Relaxed surfaces of TiW2O6 (P42/mnm)

Miller indices refer to the conventional cell with roughly a = 4.8 Å, c = 8.6 Å. A slab's termination, or an adsorbate's site, needn't be the most stable one. Unless it was free, the lattice is the bulk crystal's, which may come from another functional.

A (110) slab with H added as an adsorbate (1 H, 36 O, 6 Ti and 12 W atoms), relaxed in r2SCAN with the first 33 atoms held:
55
Lattice="6.7951 0 0 0 8.4716 0 0 0 24.5695" pbc="T T F"
O 0 0 6.108
O 0 2.761 6.316
O 0 5.711 6.316
Ti 0 4.236 7.332
O 2.052 1.45 7.522
O 4.743 1.45 7.522
O 1.932 4.236 7.479
O 4.863 4.236 7.479
O 2.052 7.022 7.522
O 4.743 7.022 7.522
W 0 1.276 7.574
W 0 7.195 7.574
Ti 3.398 0 7.67
W 3.398 2.988 7.829
W 3.398 5.483 7.829
O 0 2.793 9.042
O 0 5.679 9.042
O 0 0 9.111
O 3.398 0 9.471
O 3.398 2.726 9.675
O 3.398 5.746 9.675
Ti 0 0 11.035
W 3.398 1.235 11.035
O 1.394 1.431 11.035
O 5.401 1.431 11.035
W 0 2.947 11.035
O 1.513 4.236 11.035
Ti 3.398 4.236 11.035
O 5.282 4.236 11.035
W 0 5.525 11.035
O 1.394 7.041 11.035
O 5.401 7.041 11.035
W 3.398 7.237 11.035
O 3.398 2.742 12.312
O 3.398 5.727 12.372
O 3.398 8.468 12.596
O 0 0.003 12.967
O 0 2.778 12.985
O 0 5.725 12.989
W 3.398 5.533 14.242
O 1.872 4.288 14.328
O 4.923 4.288 14.328
Ti 3.398 0.077 14.399
W 3.398 3.091 14.358
W 0 1.311 14.466
O 2.031 1.457 14.488
O 4.764 1.457 14.488
O 2.05 7.072 14.546
O 4.745 7.072 14.546
W 0 7.2 14.497
Ti 0 4.251 14.659
O 0 2.786 15.696
O 0 5.717 15.713
O 0 0.015 15.931
H 3.398 3.136 16.093

A (110) slab with H added as an adsorbate (1 H, 36 O, 6 Ti and 12 W atoms), relaxed in r2SCAN with the first 33 atoms held:
55
Lattice="6.7951 0 0 0 8.4716 0 0 0 24.5695" pbc="T T F"
O 0 0 6.108
O 0 2.761 6.316
O 0 5.711 6.316
Ti 0 4.236 7.332
O 2.052 1.45 7.522
O 4.743 1.45 7.522
O 1.932 4.236 7.479
O 4.863 4.236 7.479
O 2.052 7.022 7.522
O 4.743 7.022 7.522
W 0 1.276 7.574
W 0 7.195 7.574
Ti 3.398 0 7.67
W 3.398 2.988 7.829
W 3.398 5.483 7.829
O 0 2.793 9.042
O 0 5.679 9.042
O 0 0 9.111
O 3.398 0 9.471
O 3.398 2.726 9.675
O 3.398 5.746 9.675
Ti 0 0 11.035
W 3.398 1.235 11.035
O 1.394 1.431 11.035
O 5.401 1.431 11.035
W 0 2.947 11.035
O 1.513 4.236 11.035
Ti 3.398 4.236 11.035
O 5.282 4.236 11.035
W 0 5.525 11.035
O 1.394 7.041 11.035
O 5.401 7.041 11.035
W 3.398 7.237 11.035
O 3.403 2.727 12.407
O 3.403 5.744 12.407
O 3.387 0 12.601
O 6.792 0 12.959
O 6.788 2.747 13.028
O 6.788 5.724 13.029
W 3.4 2.994 14.254
W 3.4 5.477 14.254
Ti 3.349 0 14.398
W 6.781 1.265 14.485
W 6.781 7.206 14.486
O 4.721 1.422 14.613
O 2.068 1.458 14.591
O 1.92 4.236 14.578
O 4.879 4.236 14.574
O 2.068 7.013 14.591
O 4.721 7.049 14.614
Ti 0.002 4.236 14.757
O 6.779 2.753 15.764
O 6.779 5.718 15.764
O 0.14 0 16.149
H 6.256 0.001 16.833

A (110) slab (36 O, 6 Ti and 12 W atoms), relaxed in r2SCAN with the first 33 atoms held:
54
Lattice="6.7951 0 0 0 8.4716 0 0 0 24.5695" pbc="T T F"
O 0 0 6.108
O 0 2.761 6.316
O 0 5.711 6.316
Ti 0 4.236 7.332
O 2.052 1.45 7.522
O 4.743 1.45 7.522
O 1.932 4.236 7.479
O 4.863 4.236 7.479
O 2.052 7.022 7.522
O 4.743 7.022 7.522
W 0 1.276 7.574
W 0 7.195 7.574
Ti 3.398 0 7.67
W 3.398 2.988 7.829
W 3.398 5.483 7.829
O 0 2.793 9.042
O 0 5.679 9.042
O 0 0 9.111
O 3.398 0 9.471
O 3.398 2.726 9.675
O 3.398 5.746 9.675
Ti 0 0 11.035
W 3.398 1.235 11.035
O 1.394 1.431 11.035
O 5.401 1.431 11.035
W 0 2.947 11.035
O 1.513 4.236 11.035
Ti 3.398 4.236 11.035
O 5.282 4.236 11.035
W 0 5.525 11.035
O 1.394 7.041 11.035
O 5.401 7.041 11.035
W 3.398 7.237 11.035
O 3.398 2.725 12.394
O 3.398 5.747 12.395
O 3.398 0 12.599
O 0 0 12.957
O 0 2.793 13.03
O 0 5.677 13.032
W 3.398 2.989 14.241
W 3.398 5.483 14.241
Ti 3.398 0 14.398
W 0 1.276 14.495
O 2.053 1.449 14.548
O 4.742 1.449 14.548
O 2.052 7.022 14.549
O 4.743 7.022 14.549
W 0 7.197 14.496
O 1.933 4.236 14.595
O 4.862 4.236 14.595
Ti 0 4.237 14.741
O 0 2.761 15.755
O 0 5.712 15.756
O 0 0.001 15.963
